Relaxed structures from a DFT study of these cases:
- dichlorobis(cyclopentadienyl)hafnium adsorbed on a full inhibitor layer of acetylacetone (enol) (bound by Hacac + OH* → C5H7O2* + H2O; 3.3 per nm²) on amorphous HfO2 with 6.7 OH per nm²
- the reaction [C5H7O2]* + HfCp2Cl2 → Cl* + [C5H7O2]Hf(C5H5)2Cl* (HfCp2Cl2 = dichlorobis(cyclopentadienyl)hafnium) at a full inhibitor layer of acetylacetone (enol) (bound by Hacac + OH* → C5H7O2* + H2O; 3.3 per nm²) on amorphous HfO2 with 6.7 OH per nm²
- the reaction O-H* + HfCp2Cl2 → O-Hf(C5H5)2Cl* + HCl (HfCp2Cl2 = dichlorobis(cyclopentadienyl)hafnium) at a full inhibitor layer of acetylacetone (enol) (bound by Hacac + OH* → C5H7O2* + H2O; 3.3 per nm²) on amorphous HfO2 with 6.7 OH per nm²
- the reaction O-H* + HfCp2Cl2 → O-Hf(C5H5)Cl2* + CpH (HfCp2Cl2 = dichlorobis(cyclopentadienyl)hafnium) at a full inhibitor layer of acetylacetone (enol) (bound by Hacac + OH* → C5H7O2* + H2O; 3.3 per nm²) on amorphous HfO2 with 6.7 OH per nm²
- dichlorobis(cyclopentadienyl)hafnium adsorbed on a full inhibitor layer of acetylacetone (enol) (bound by Hacac + OH* → C5H7O2* + H2O; 3.3 per nm²), less one molecule per cell, on amorphous HfO2 with 6.7 OH per nm²
- the reaction [C5H7O2]* + HfCp2Cl2 → Cl* + [C5H7O2]Hf(C5H5)2Cl* (HfCp2Cl2 = dichlorobis(cyclopentadienyl)hafnium) at a full inhibitor layer of acetylacetone (enol) (bound by Hacac + OH* → C5H7O2* + H2O; 3.3 per nm²), less one molecule per cell, on amorphous HfO2 with 6.7 OH per nm²
- the reaction O-H* + HfCp2Cl2 → O-Hf(C5H5)Cl2* + CpH (HfCp2Cl2 = dichlorobis(cyclopentadienyl)hafnium) at a full inhibitor layer of acetylacetone (enol) (bound by Hacac + OH* → C5H7O2* + H2O; 3.3 per nm²), less one molecule per cell, on amorphous HfO2 with 6.7 OH per nm²
- the reaction O-H* + HfCp2Cl2 → O-Hf(C5H5)2Cl* + HCl (HfCp2Cl2 = dichlorobis(cyclopentadienyl)hafnium) at a full inhibitor layer of acetylacetone (enol) (bound by Hacac + OH* → C5H7O2* + H2O; 3.3 per nm²), less one molecule per cell, on amorphous HfO2 with 6.7 OH per nm²

They can include metastable forms and reference structures, such as a clean host or a free molecule. Learned potentials proposed many of the starting structures, and made any amorphous part.

A slab (C30Cl2H48Hf29O67), relaxed in r2SCAN+rVV10 with the first 49 atoms held:
176
Lattice="11.0452 0 0 -0.3012 10.8186 0 0 0 35" pbc="T T F"
H 3.936 6.808 6
O 4.147 7.473 6.655
H 0.503 1.544 7.021
H 2.618 3.776 7.005
O 1.034 0.885 7.479
O 1.971 3.436 7.627
H 6.892 8.544 7.691
O 1.544 9.102 7.869
O 9.528 8.735 8.066
Hf 3.057 7.979 8.209
H 4.377 10.627 8.22
O 2.018 6.307 8.3
O 4.565 9.685 8.311
O 6.901 8.257 8.61
Hf -0.088 9.996 8.559
O 10.165 4.413 8.75
Hf 2.333 1.742 8.914
O 4.261 1.958 8.916
Hf 1.026 4.792 8.981
H 6.879 6.044 8.958
O 9.872 0.572 9.287
O 6.962 5.309 9.578
O 7.571 2.533 9.751
Hf 8.725 8.243 9.782
O 1.72 0.124 9.932
Hf 5.617 9.168 10.042
O 1.548 3.061 10.13
Hf 8.717 4.309 10.109
O 3.958 7.954 10.117
Hf 5.618 2.347 10.356
O 9.403 6.454 10.389
O 10.53 9.066 10.431
O 5.564 0.263 10.567
Hf 8.797 1.012 10.78
O 7.66 9.826 10.836
O 0.983 5.385 10.872
O 5.046 4.194 10.951
O 6.887 7.56 10.973
O 9.74 2.813 11.216
Hf 6.206 5.764 11.69
O 1.466 8.172 11.661
Hf 0.733 10.249 11.7
Hf -0.152 6.857 11.828
Hf 0.517 3.438 11.92
O 7.726 4.499 11.956
O 4.279 2.079 12.061
O 6.846 1.814 12.203
Hf 3.387 7.977 12.179
O 5.192 9.052 12.168
O 9.986 0.18 12.238
O 1.017 1.5 12.36
O 4.183 6.152 12.37
O 10.278 5.048 12.571
O 2.796 10.191 12.604
Hf 5.176 0.313 12.689
Hf 4.037 3.958 12.792
O 9.399 8.118 12.774
Hf 7.346 8.697 12.785
O 2.043 4.135 13.152
O 6.778 6.868 13.492
Hf 7.411 3.173 13.604
O 5.779 4.325 13.61
O 6.665 10.449 13.592
O 0.441 9.91 13.707
O 0.411 6.86 13.889
Hf 10.73 1.07 13.966
O -0.072 3.152 14.156
O 8.816 1.747 14.304
O 3.004 8.121 14.278
Hf 10.249 5.132 14.544
O 4.379 0.218 14.637
O 3.779 2.82 14.577
O 8.287 4.752 14.704
Hf 10.112 8.599 14.694
Hf 2.223 10.127 14.705
O 7.935 8.696 14.877
Hf 1.86 3.337 15.037
O 1.501 1.24 15.081
O 6.509 1.856 15.16
H 4.969 6.642 15.229
Hf 7.899 0.179 15.297
O 3.226 5.318 15.306
O 9.615 10.499 15.323
Hf 7.498 6.638 15.428
Hf 1.841 6.859 15.377
O 9.559 6.813 15.556
O 0.772 4.982 15.822
O 0.95 8.661 15.844
Hf 4.714 1.766 15.97
O 5.464 6.486 16.052
O 6.063 10.266 16.611
O 3.164 0.204 16.85
O 5.439 3.707 16.764
H 6.38 3.974 16.752
O 2.964 3.163 16.912
Hf 4.069 5.147 17.085
O 7.581 5.153 17.072
H 0.503 0.408 17.342
O 2.734 6.844 17.308
O 8.537 0.837 17.357
O 7.86 7.767 17.35
H 4.04 9.158 17.603
H 0.795 9.637 17.674
H 2.566 2.96 17.768
C 5.996 9.937 17.848
C 2.521 0.354 17.957
H 8.969 3.033 17.951
C 8.386 5.06 18.048
H 5.285 7.985 17.973
C 0.833 10.664 18.043
O 5.132 1.563 18.116
H 2.486 7.352 18.083
C 8.767 7.452 18.177
C 4.92 8.985 18.216
H 9.558 9.425 18.231
C 8.233 0.452 18.526
C 9.111 6.143 18.527
C 8.512 3.719 18.669
O 5.324 5.903 18.743
C 6.873 10.41 18.817
H 7.514 3.315 18.869
C 9.486 8.557 18.882
O 2.989 4.616 18.956
C 3.077 0.976 19.082
C 4.385 1.477 19.126
H 0.441 10.742 19.054
H 10.481 8.242 19.189
H 9.951 1.475 19.329
H 9.879 5.979 19.272
H 4.663 9.024 19.276
H 9.103 3.743 19.583
C 9.087 0.918 19.68
H 8.92 8.848 19.771
H 6.722 10.101 19.844
H 2.483 0.986 19.986
C 5.278 5.961 20.005
C 3.13 4.798 20.202
H 9.439 0.063 20.258
H 5.354 2.961 20.296
H 6.543 7.648 20.259
H 8.506 1.546 20.359
C 4.976 1.945 20.425
H 7.353 6.116 20.444
Cl 1.782 8.222 20.384
H 5.835 1.312 20.666
C 6.429 6.647 20.684
H 1.785 3.251 20.796
C 4.233 5.432 20.777
H 1.115 4.875 20.851
C 2.012 4.286 21.064
H 4.259 1.928 21.246
H 10.363 6.973 21.368
H 4.046 10.315 21.465
H 6.307 6.708 21.765
H 4.288 5.502 21.855
Cl 0.824 0.437 22.069
H 2.243 4.346 22.127
H 4.158 7.719 22.071
H 9.278 9.265 22.199
C 10.512 7.427 22.335
C 3.758 9.879 22.409
Hf 1.382 9.066 22.586
C 3.818 8.501 22.732
C 9.938 8.632 22.772
H 0.925 6.054 23.314
C 0.33 6.954 23.355
C 3.196 10.559 23.509
H 3.291 0.797 23.56
C 3.268 8.327 24.016
C 10.425 8.907 24.077
C 0.246 7.857 24.445
H 3.168 7.389 24.541
C 2.866 9.605 24.497
H 10.183 9.776 24.67
H 0.77 7.769 25.383
H 2.415 9.814 25.455

A slab (C30Cl2H48Hf29O67), relaxed in r2SCAN+rVV10 with the first 49 atoms held:
176
Lattice="11.0452 0 0 -0.3012 10.8186 0 0 0 35" pbc="T T F"
H 3.936 6.808 6
O 4.147 7.473 6.655
H 0.503 1.544 7.021
H 2.618 3.776 7.005
O 1.034 0.885 7.479
O 1.971 3.436 7.627
H 6.892 8.544 7.691
O 1.544 9.102 7.869
O 9.528 8.735 8.066
Hf 3.057 7.979 8.209
H 4.377 10.627 8.22
O 2.018 6.307 8.3
O 4.565 9.685 8.311
O 6.901 8.257 8.61
Hf -0.088 9.996 8.559
O 10.165 4.413 8.75
Hf 2.333 1.742 8.914
O 4.261 1.958 8.916
Hf 1.026 4.792 8.981
H 6.879 6.044 8.958
O 9.872 0.572 9.287
O 6.962 5.309 9.578
O 7.571 2.533 9.751
Hf 8.725 8.243 9.782
O 1.72 0.124 9.932
Hf 5.617 9.168 10.042
O 1.548 3.061 10.13
Hf 8.717 4.309 10.109
O 3.958 7.954 10.117
Hf 5.618 2.347 10.356
O 9.403 6.454 10.389
O 10.53 9.066 10.431
O 5.564 0.263 10.567
Hf 8.797 1.012 10.78
O 7.66 9.826 10.836
O 0.983 5.385 10.872
O 5.046 4.194 10.951
O 6.887 7.56 10.973
O 9.74 2.813 11.216
Hf 6.206 5.764 11.69
O 1.466 8.172 11.661
Hf 0.733 10.249 11.7
Hf -0.152 6.857 11.828
Hf 0.517 3.438 11.92
O 7.726 4.499 11.956
O 4.279 2.079 12.061
O 6.846 1.814 12.203
Hf 3.387 7.977 12.179
O 5.192 9.052 12.168
O 9.985 0.181 12.239
O 1.018 1.5 12.361
O 4.183 6.152 12.371
O 10.277 5.048 12.57
O 2.796 10.191 12.605
Hf 5.176 0.312 12.689
Hf 4.037 3.958 12.791
O 9.399 8.117 12.776
Hf 7.347 8.696 12.786
O 2.042 4.136 13.153
O 6.779 6.868 13.494
Hf 7.41 3.173 13.604
O 5.779 4.325 13.609
O 6.664 10.448 13.593
O 0.441 9.91 13.708
O 0.411 6.861 13.89
Hf 10.729 1.07 13.967
O -0.072 3.152 14.155
O 8.816 1.749 14.309
O 3.006 8.121 14.278
Hf 10.249 5.133 14.543
O 4.377 0.219 14.637
O 3.779 2.822 14.576
O 8.288 4.75 14.707
Hf 10.114 8.6 14.695
Hf 2.222 10.126 14.705
O 7.936 8.697 14.879
Hf 1.859 3.337 15.036
O 1.499 1.241 15.084
O 6.508 1.856 15.158
H 4.975 6.639 15.228
Hf 7.898 0.177 15.298
O 3.228 5.318 15.305
O 9.616 10.5 15.326
Hf 7.502 6.64 15.43
Hf 1.843 6.858 15.376
O 9.561 6.814 15.557
O 0.772 4.981 15.821
O 0.952 8.661 15.844
Hf 4.713 1.767 15.966
O 5.467 6.486 16.053
O 6.052 10.259 16.6
O 5.445 3.708 16.763
H 6.387 3.97 16.753
O 3.158 0.203 16.851
O 2.966 3.165 16.912
Hf 4.072 5.147 17.083
O 7.597 5.161 17.077
H 0.496 0.382 17.348
O 2.73 6.835 17.309
O 8.519 0.827 17.365
O 7.863 7.771 17.357
H 4.017 9.153 17.583
H 0.801 9.619 17.694
H 2.57 2.959 17.768
C 5.973 9.929 17.836
H 9.015 3.037 17.877
H 5.265 7.977 17.931
C 2.516 0.351 17.96
C 8.435 5.067 18.025
O 5.126 1.565 18.111
H 2.481 7.341 18.085
C 0.832 10.65 18.053
C 8.772 7.463 18.183
C 4.899 8.971 18.191
H 9.552 9.439 18.273
C 8.201 0.447 18.532
C 9.151 6.156 18.506
C 8.6 3.72 18.623
O 5.331 5.906 18.735
C 6.838 10.405 18.813
H 7.614 3.315 18.875
C 9.452 8.571 18.921
O 3.003 4.613 18.964
C 3.073 0.977 19.083
C 4.38 1.482 19.122
H 0.442 10.732 19.065
H 9.934 5.996 19.235
H 9.94 1.419 19.347
H 10.43 8.263 19.283
H 4.645 8.992 19.253
H 9.239 3.736 19.504
C 9.04 0.918 19.694
H 8.833 8.861 19.774
H 6.676 10.098 19.84
H 2.48 0.99 19.987
C 5.299 5.96 19.997
C 3.155 4.792 20.209
H 9.329 0.074 20.321
H 8.47 1.604 20.324
H 5.378 2.961 20.275
H 6.537 7.663 20.268
C 4.975 1.956 20.418
H 7.381 6.143 20.389
Cl 1.766 8.159 20.361
H 5.816 1.305 20.674
C 6.453 6.648 20.667
H 1.797 3.254 20.797
C 4.263 5.424 20.777
H 1.154 4.887 20.898
C 2.045 4.279 21.081
H 4.254 1.967 21.236
H 3.995 10.304 21.333
H 10.468 6.793 21.447
H 6.357 6.679 21.753
H 4.329 5.488 21.855
Cl 0.769 0.368 22.046
H 4.187 7.725 21.995
H 2.296 4.315 22.141
H 9.292 9.073 22.173
C 3.75 9.884 22.297
C 10.602 7.296 22.391
C 3.85 8.515 22.648
Hf 1.402 9.029 22.559
C 9.98 8.497 22.772
H 3.281 0.811 23.432
H 1.071 6.032 23.428
C 0.442 6.909 23.428
C 3.206 10.576 23.398
C 3.343 8.359 23.952
C 10.456 8.851 24.062
C 2.928 9.639 24.417
H 3.281 7.431 24.501
C 0.324 7.859 24.475
H 10.178 9.735 24.615
H 0.853 7.834 25.414
H 2.504 9.861 25.385

A slab (C30Cl2H48Hf29O67), relaxed in r2SCAN+rVV10 with the first 49 atoms held:
176
Lattice="11.0452 0 0 -0.3012 10.8186 0 0 0 35" pbc="T T F"
H 3.936 6.808 6
O 4.147 7.473 6.655
H 0.503 1.544 7.021
H 2.618 3.776 7.005
O 1.034 0.885 7.479
O 1.971 3.436 7.627
H 6.892 8.544 7.691
O 1.544 9.102 7.869
O 9.528 8.735 8.066
Hf 3.057 7.979 8.209
H 4.377 10.627 8.22
O 2.018 6.307 8.3
O 4.565 9.685 8.311
O 6.901 8.257 8.61
Hf -0.088 9.996 8.559
O 10.165 4.413 8.75
Hf 2.333 1.742 8.914
O 4.261 1.958 8.916
Hf 1.026 4.792 8.981
H 6.879 6.044 8.958
O 9.872 0.572 9.287
O 6.962 5.309 9.578
O 7.571 2.533 9.751
Hf 8.725 8.243 9.782
O 1.72 0.124 9.932
Hf 5.617 9.168 10.042
O 1.548 3.061 10.13
Hf 8.717 4.309 10.109
O 3.958 7.954 10.117
Hf 5.618 2.347 10.356
O 9.403 6.454 10.389
O 10.53 9.066 10.431
O 5.564 0.263 10.567
Hf 8.797 1.012 10.78
O 7.66 9.826 10.836
O 0.983 5.385 10.872
O 5.046 4.194 10.951
O 6.887 7.56 10.973
O 9.74 2.813 11.216
Hf 6.206 5.764 11.69
O 1.466 8.172 11.661
Hf 0.733 10.249 11.7
Hf -0.152 6.857 11.828
Hf 0.517 3.438 11.92
O 7.726 4.499 11.956
O 4.279 2.079 12.061
O 6.846 1.814 12.203
Hf 3.387 7.977 12.179
O 5.192 9.052 12.168
O 9.988 0.179 12.237
O 1.019 1.501 12.359
O 4.184 6.153 12.371
O 10.279 5.049 12.575
O 2.797 10.192 12.605
Hf 5.175 0.313 12.69
Hf 4.037 3.957 12.79
O 9.399 8.115 12.777
Hf 7.347 8.695 12.786
O 2.044 4.137 13.15
O 6.781 6.867 13.495
Hf 7.408 3.174 13.605
O 5.778 4.329 13.608
O 6.665 10.448 13.591
O 0.441 9.907 13.707
O 0.408 6.864 13.895
Hf 10.732 1.071 13.964
O -0.071 3.153 14.157
O 8.818 1.752 14.299
O 3.004 8.118 14.276
O 4.381 0.213 14.64
O 3.782 2.815 14.569
Hf 10.247 5.132 14.551
O 8.284 4.753 14.718
Hf 10.112 8.598 14.696
Hf 2.223 10.128 14.704
O 7.937 8.697 14.876
Hf 1.862 3.34 15.033
O 1.5 1.237 15.077
O 6.506 1.862 15.15
H 4.968 6.66 15.228
Hf 7.901 0.189 15.29
O 3.219 5.312 15.308
O 9.617 10.501 15.323
Hf 7.502 6.644 15.434
Hf 1.841 6.86 15.378
O 9.564 6.815 15.574
O 0.773 4.982 15.825
O 0.954 8.663 15.849
Hf 4.709 1.765 15.97
O 5.463 6.495 16.049
O 6.073 10.304 16.626
H 6.385 3.975 16.719
O 3.151 0.198 16.842
O 5.447 3.7 16.755
O 2.977 3.139 16.891
Hf 4.078 5.139 17.079
O 7.551 5.176 17.083
H 0.488 0.351 17.245
O 8.554 0.884 17.336
O 2.748 6.85 17.308
O 7.866 7.792 17.349
H 4.033 9.3 17.686
H 0.784 9.619 17.708
H 2.586 2.956 17.756
C 2.488 0.364 17.938
H 5.24 8.051 17.91
C 6.021 9.981 17.865
H 2.603 7.447 18.042
C 0.8 10.671 18.006
O 5.095 1.572 18.14
H 8.629 3.035 18.152
C 8.21 5.091 18.162
C 8.713 7.46 18.229
C 4.932 9.045 18.242
H 9.638 9.373 18.171
C 8.27 0.497 18.509
O 5.284 5.932 18.749
C 8.93 6.158 18.683
C 8.19 3.767 18.832
C 6.917 10.451 18.819
O 3 4.564 18.911
C 9.505 8.555 18.875
H 0.669 0.008 18.993
H 7.153 3.451 18.985
C 3.024 0.98 19.071
C 4.334 1.479 19.14
H 10.478 8.184 19.205
H 9.937 1.621 19.284
H 4.738 9.031 19.316
H 9.603 5.991 19.515
C 9.145 0.97 19.644
H 8.961 8.944 19.737
H 8.73 3.775 19.777
H 6.775 10.153 19.852
H 2.412 1.006 19.962
C 5.091 6.173 19.977
H 6.632 7.646 20.045
H 9.605 0.116 20.141
C 2.99 4.927 20.129
H 1.401 9.23 20.202
H 8.554 1.499 20.395
H 5.116 3.011 20.386
C 4.89 1.943 20.455
H 0.923 4.595 20.484
H 5.835 1.425 20.637
C 3.958 5.757 20.694
C 6.185 6.902 20.705
H 1.961 3.265 20.951
C 1.879 4.355 20.957
H 6.973 6.186 20.956
C 1.71 8.788 21.137
H 4.203 1.778 21.286
H 0.356 7.04 21.348
H 5.825 7.364 21.625
H 3.877 6.021 21.739
C 1.151 7.649 21.749
H 9.2 8.104 21.749
H 3.332 10.162 21.797
H 1.891 4.709 21.985
C 2.739 9.279 21.981
Cl 0.757 0.828 22.086
H 8.747 10.661 22.42
C 9.363 8.547 22.72
C 1.82 7.443 22.985
C 2.82 8.437 23.106
C 9.099 9.887 23.081
Hf 0.549 9.541 23.244
H 1.631 6.647 23.691
H 10.118 6.831 23.931
C 9.846 7.874 23.875
H 3.482 8.564 23.947
C 9.445 10.054 24.439
C 9.894 8.804 24.932
H 9.71 0.159 24.995
Cl 1.599 10.35 25.239
H 10.248 8.612 25.933

A slab (C20H38Hf28O67), relaxed in r2SCAN+rVV10 with the first 49 atoms held:
153
Lattice="11.0452 0 0 -0.3012 10.8186 0 0 0 30" pbc="T T F"
H 3.936 6.808 6
O 4.147 7.473 6.655
H 0.503 1.544 7.021
H 2.618 3.776 7.005
O 1.034 0.885 7.479
O 1.971 3.436 7.627
H 6.892 8.544 7.691
O 1.544 9.102 7.87
O 9.528 8.735 8.066
Hf 3.057 7.979 8.209
H 4.377 10.627 8.22
O 2.018 6.307 8.3
O 4.565 9.685 8.312
O 6.901 8.257 8.61
Hf -0.088 9.996 8.559
O 10.165 4.413 8.75
Hf 2.333 1.742 8.914
O 4.261 1.958 8.916
Hf 1.026 4.792 8.981
H 6.879 6.044 8.958
O 9.872 0.572 9.287
O 6.962 5.309 9.578
O 7.571 2.533 9.751
Hf 8.725 8.243 9.782
O 1.72 0.124 9.932
Hf 5.617 9.168 10.042
O 1.548 3.061 10.13
Hf 8.717 4.309 10.109
O 3.958 7.954 10.117
Hf 5.618 2.347 10.356
O 9.403 6.454 10.389
O 10.53 9.066 10.431
O 5.564 0.263 10.567
Hf 8.797 1.012 10.78
O 7.66 9.826 10.836
O 0.983 5.385 10.872
O 5.046 4.194 10.951
O 6.887 7.56 10.973
O 9.74 2.813 11.216
Hf 6.206 5.764 11.69
O 1.466 8.172 11.661
Hf 0.733 10.249 11.7
Hf -0.152 6.857 11.828
Hf 0.517 3.438 11.92
O 7.726 4.499 11.956
O 4.279 2.079 12.061
O 6.846 1.814 12.203
Hf 3.387 7.977 12.179
O 5.192 9.052 12.168
O 9.989 0.181 12.236
O 1.02 1.501 12.362
O 4.183 6.152 12.369
O 10.279 5.048 12.576
O 2.797 10.193 12.606
Hf 5.175 0.313 12.689
Hf 4.037 3.958 12.79
O 9.398 8.115 12.778
Hf 7.346 8.694 12.787
O 2.043 4.135 13.15
O 6.78 6.866 13.497
Hf 7.409 3.177 13.602
O 5.778 4.328 13.608
O 6.665 10.448 13.593
O 0.44 9.907 13.706
O 0.406 6.864 13.891
Hf 10.732 1.07 13.964
O -0.069 3.152 14.159
O 8.819 1.754 14.297
O 3.01 8.119 14.274
O 4.381 0.21 14.644
O 3.782 2.813 14.568
Hf 10.248 5.131 14.552
O 8.286 4.755 14.716
Hf 10.11 8.597 14.698
Hf 2.221 10.128 14.705
O 7.936 8.695 14.878
Hf 1.862 3.335 15.033
O 1.502 1.235 15.082
O 6.507 1.863 15.152
Hf 7.904 0.191 15.289
O 3.22 5.311 15.3
H 4.963 6.712 15.257
O 9.617 10.501 15.321
Hf 7.505 6.642 15.437
Hf 1.843 6.862 15.369
O 9.568 6.813 15.577
O 0.777 4.983 15.826
O 0.956 8.662 15.842
Hf 4.712 1.764 15.968
O 5.465 6.505 16.064
O 6.087 10.313 16.629
O 5.439 3.706 16.748
H 6.375 3.991 16.706
O 3.15 0.193 16.855
O 2.976 3.138 16.895
Hf 4.066 5.139 17.07
O 7.535 5.172 17.077
H 0.475 0.306 17.344
O 8.575 0.885 17.342
O 2.771 6.882 17.282
O 7.894 7.795 17.356
H 4.067 9.268 17.654
H 0.826 9.569 17.702
H 2.572 2.951 17.751
H 5.285 8.046 17.945
C 6.039 9.986 17.868
C 2.499 0.342 17.96
H 2.632 7.493 18.006
O 5.096 1.576 18.135
C 0.829 10.603 18.053
H 8.651 3.051 18.219
C 8.134 5.081 18.192
C 4.954 9.043 18.242
C 8.685 7.443 18.278
H 9.575 9.378 18.306
C 8.291 0.494 18.513
C 8.092 3.749 18.845
O 5.253 5.884 18.784
C 8.831 6.139 18.755
C 6.934 10.451 18.822
H 7.064 3.376 18.866
O 2.902 4.629 18.876
C 9.509 8.504 18.946
C 3.031 0.989 19.079
C 4.333 1.51 19.135
H 0.433 10.688 19.061
H 10.51 8.12 19.152
H 9.969 1.598 19.29
H 4.733 9.058 19.309
H 9.435 5.969 19.637
C 9.165 0.963 19.654
H 8.514 3.77 19.849
H 9.058 8.793 19.899
H 6.795 10.148 19.852
H 2.428 1.009 19.976
C 2.778 5.169 20.02
C 4.98 6.237 19.968
H 0.667 5.134 20.148
H 6.596 7.617 20.111
H 9.593 0.102 20.168
H 5.044 3.113 20.325
H 8.571 1.511 20.387
C 4.881 2.036 20.43
H 5.855 1.577 20.61
C 3.741 6.001 20.591
C 6.078 6.9 20.747
C 1.519 4.828 20.76
H 1.453 3.742 20.869
H 6.816 6.141 21.022
H 4.218 1.854 21.275
H 3.58 6.377 21.592
H 1.462 5.299 21.739
H 5.709 7.38 21.652

A slab (C20H38Hf28O67), relaxed in r2SCAN+rVV10 with the first 49 atoms held:
153
Lattice="11.0452 0 0 -0.3012 10.8186 0 0 0 30" pbc="T T F"
H 3.936 6.808 6
O 4.147 7.473 6.655
H 0.503 1.544 7.021
H 2.618 3.776 7.005
O 1.034 0.885 7.479
O 1.971 3.436 7.627
H 6.892 8.544 7.691
O 1.544 9.102 7.87
O 9.528 8.735 8.066
Hf 3.057 7.979 8.209
H 4.377 10.627 8.22
O 2.018 6.307 8.3
O 4.565 9.685 8.312
O 6.901 8.257 8.61
Hf -0.088 9.996 8.559
O 10.165 4.413 8.75
Hf 2.333 1.742 8.914
O 4.261 1.958 8.916
Hf 1.026 4.792 8.981
H 6.879 6.044 8.958
O 9.872 0.572 9.287
O 6.962 5.309 9.578
O 7.571 2.533 9.751
Hf 8.725 8.243 9.782
O 1.72 0.124 9.932
Hf 5.617 9.168 10.042
O 1.548 3.061 10.13
Hf 8.717 4.309 10.109
O 3.958 7.954 10.117
Hf 5.618 2.347 10.356
O 9.403 6.454 10.389
O 10.53 9.066 10.431
O 5.564 0.263 10.567
Hf 8.797 1.012 10.78
O 7.66 9.826 10.836
O 0.983 5.385 10.872
O 5.046 4.194 10.951
O 6.887 7.56 10.973
O 9.74 2.813 11.216
Hf 6.206 5.764 11.69
O 1.466 8.172 11.661
Hf 0.733 10.249 11.7
Hf -0.152 6.857 11.828
Hf 0.517 3.438 11.92
O 7.726 4.499 11.956
O 4.279 2.079 12.061
O 6.846 1.814 12.203
Hf 3.387 7.977 12.179
O 5.192 9.052 12.168
O 9.99 0.181 12.235
O 1.021 1.501 12.362
O 4.182 6.152 12.368
O 10.279 5.048 12.578
O 2.797 10.194 12.607
Hf 5.178 0.314 12.689
Hf 4.037 3.958 12.79
O 9.398 8.115 12.777
Hf 7.346 8.692 12.788
O 2.043 4.135 13.15
O 6.782 6.865 13.499
Hf 7.41 3.179 13.602
O 5.778 4.329 13.607
O 6.666 10.448 13.591
O 0.44 9.908 13.706
O 0.406 6.863 13.89
Hf 10.734 1.07 13.963
O -0.068 3.152 14.161
O 8.819 1.754 14.289
O 3.011 8.119 14.273
O 4.385 0.21 14.644
O 3.783 2.813 14.569
Hf 10.248 5.13 14.554
O 8.284 4.754 14.723
Hf 10.11 8.597 14.697
Hf 2.223 10.129 14.703
O 7.936 8.694 14.878
Hf 1.863 3.336 15.034
O 1.504 1.235 15.081
O 6.507 1.866 15.151
Hf 7.906 0.195 15.284
O 3.22 5.31 15.3
H 4.965 6.728 15.268
O 9.617 10.502 15.32
Hf 7.508 6.642 15.442
Hf 1.843 6.863 15.367
O 9.571 6.813 15.577
O 0.779 4.985 15.826
O 0.954 8.661 15.84
Hf 4.712 1.764 15.97
O 5.468 6.508 16.071
O 6.099 10.32 16.637
H 6.372 3.99 16.712
O 3.15 0.186 16.849
O 5.437 3.707 16.755
O 2.978 3.134 16.896
Hf 4.062 5.141 17.069
O 7.532 5.182 17.092
H 0.47 0.322 17.33
O 8.575 0.925 17.318
O 2.783 6.897 17.272
O 7.908 7.802 17.356
H 4.086 9.306 17.709
H 0.808 9.576 17.679
H 2.568 2.946 17.75
C 6.068 10.002 17.879
C 2.493 0.335 17.951
H 2.655 7.517 17.99
H 5.299 8.067 17.953
C 0.819 10.608 18.035
O 5.09 1.571 18.14
C 8.074 5.105 18.237
H 8.149 2.998 18.298
C 8.681 7.451 18.293
C 4.986 9.064 18.271
H 9.589 9.376 18.309
C 8.313 0.534 18.494
O 5.231 5.886 18.798
C 8.796 6.151 18.792
C 6.971 10.479 18.82
O 2.872 4.649 18.86
C 7.884 3.821 18.961
C 9.509 8.51 18.96
H 0.423 10.69 19.044
C 3.025 0.97 19.076
C 4.329 1.485 19.139
H 9.923 1.747 19.241
H 6.819 3.707 19.182
H 10.505 8.12 19.18
H 4.791 9.07 19.343
C 9.199 1.026 19.615
H 9.363 5.986 19.699
H 8.461 3.779 19.882
H 9.05 8.816 19.904
H 6.844 10.184 19.854
H 2.421 0.983 19.973
H 0.599 5.236 20.005
C 2.711 5.235 19.976
C 4.933 6.261 19.969
H 9.731 0.182 20.057
H 6.595 7.584 20.143
H 8.601 1.48 20.407
C 4.868 1.992 20.446
H 4.842 3.087 20.427
H 5.911 1.69 20.543
C 3.669 6.068 20.555
C 1.415 4.95 20.674
H 1.324 3.873 20.836
C 6.027 6.899 20.773
H 6.724 6.118 21.091
H 4.29 1.645 21.302
H 3.483 6.475 21.539
H 1.321 5.473 21.623
H 5.645 7.41 21.656
